Relaxed crystal structures

ZnGa3As4 (P-43m), relaxed in r2SCAN:
{"group": "P-43m", "cell": {"a": 5.653}, "sites": [["Zn", "1a", 0, 0, 0], ["Ga", "3c", 0, 0.5, 0.5], ["As", "4e", 0.2484, 0.2484, 0.2484]]}

CdGa3Sb4 (P-43m), relaxed in r2SCAN:
{"group": "P-43m", "cell": {"a": 6.218}, "sites": [["Cd", "1a", 0, 0, 0], ["Ga", "3c", 0, 0.5, 0.5], ["Sb", "4e", 0.2565, 0.2565, 0.2565]]}

GaSi2As (P3m1), relaxed in r2SCAN:
{"group": "P3m1", "cell": {"a": 3.925, "c": 19.267}, "sites": [["As", "1a", 0, 0, 0], ["Ga", "1b", "1/3", "2/3", 0.0456], ["As", "1b", "1/3", "2/3", 0.1711], ["Ga", "1c", "2/3", "1/3", 0.2168], ["As", "1c", "2/3", "1/3", 0.3422], ["Ga", "1a", 0, 0, 0.3885], ["Si", "1a", 0, 0, 0.514], ["Si", "1b", "1/3", "2/3", 0.5532], ["Si", "1b", "1/3", "2/3", 0.6757], ["Si", "1c", "2/3", "1/3", 0.7151], ["Si", "1c", "2/3", "1/3", 0.8377], ["Si", "1a", 0, 0, 0.8766]]}

Ga5Si11As4 (P-4m2), relaxed in r2SCAN:
{"group": "P-4m2", "cell": {"a": 3.895, "c": 28.116}, "sites": [["Ga", "1a", 0, 0, 0], ["As", "2g", 0, 0.5, 0.0516], ["Ga", "2f", 0.5, 0.5, 0.1032], ["As", "2g", 0, 0.5, 0.8446], ["Ga", "2e", 0, 0, 0.2071], ["Si", "2g", 0, 0.5, 0.2601], ["Si", "2f", 0.5, 0.5, 0.3076], ["Si", "2g", 0, 0.5, 0.6438], ["Si", "2e", 0, 0, 0.404], ["Si", "2g", 0, 0.5, 0.4521], ["Si", "1c", 0.5, 0.5, 0.5]]}

Ga5Si9As6 (P-4m2), relaxed in r2SCAN:
{"group": "P-4m2", "cell": {"a": 3.961, "c": 27.441}, "sites": [["Ga", "1a", 0, 0, 0], ["As", "2g", 0, 0.5, 0.0522], ["Ga", "2f", 0.5, 0.5, 0.1043], ["As", "2g", 0, 0.5, 0.8433], ["Ga", "2e", 0, 0, 0.2084], ["As", "2g", 0, 0.5, 0.2608], ["Si", "2f", 0.5, 0.5, 0.3102], ["Si", "2g", 0, 0.5, 0.6432], ["Si", "2e", 0, 0, 0.4043], ["Si", "2g", 0, 0.5, 0.4521], ["Si", "1c", 0.5, 0.5, 0.5]]}

Ga5Si11As4 (R3m), relaxed in r2SCAN:
{"group": "R3m", "cell": {"a": 3.911, "c": 96.53}, "sites": [["Si", "3a", 0, 0, 0], ["Ga", "3a", 0, 0, 0.6756], ["As", "3a", 0, 0, 0.7009], ["Ga", "3a", 0, 0, 0.3766], ["As", "3a", 0, 0, 0.4021], ["Ga", "3a", 0, 0, 0.0777], ["As", "3a", 0, 0, 0.103], ["Ga", "3a", 0, 0, 0.7788], ["As", "3a", 0, 0, 0.804], ["Ga", "3a", 0, 0, 0.48], ["Si", "3a", 0, 0, 0.5051], ["Si", "3a", 0, 0, 0.1795], ["Si", "3a", 0, 0, 0.204], ["Si", "3a", 0, 0, 0.8785], ["Si", "3a", 0, 0, 0.903], ["Si", "3a", 0, 0, 0.5776], ["Si", "3a", 0, 0, 0.602], ["Si", "3a", 0, 0, 0.2766], ["Si", "3a", 0, 0, 0.301], ["Si", "3a", 0, 0, 0.9758]]}

Ga5Si11As4 (Pm), relaxed in r2SCAN:
{"group": "Pm", "cell": {"a": 5.562, "b": 3.896, "c": 19.679, "beta": 90.27}, "sites": [["Ga", "1a", 0, 0, 0], ["Si", "1b", 0.267, 0.5, 0.0006], ["Ga", "1b", 0.5076, 0.5, 0.1025], ["As", "1a", 0.7694, 0, 0.1049], ["Ga", "1a", 0.0137, 0, 0.2079], ["As", "1b", 0.2707, 0.5, 0.2077], ["Ga", "1b", 0.5143, 0.5, 0.3111], ["As", "1a", 0.7716, 0, 0.311], ["Ga", "1a", -0.0013, 0, 0.4175], ["As", "1b", 0.2639, 0.5, 0.4143], ["Si", "1b", 0.4986, 0.5, 0.516], ["Si", "1a", 0.7409, 0, 0.5151], ["Si", "1a", -0.0073, 0, 0.6118], ["Si", "1b", 0.2385, 0.5, 0.6111], ["Si", "1b", 0.4949, 0.5, 0.7081], ["Si", "1a", 0.7416, 0, 0.7084], ["Si", "1a", -0.0044, 0, 0.8052], ["Si", "1b", 0.2411, 0.5, 0.8048], ["Si", "1b", 0.4986, 0.5, 0.9016], ["Si", "1a", 0.7422, 0, 0.9009]]}
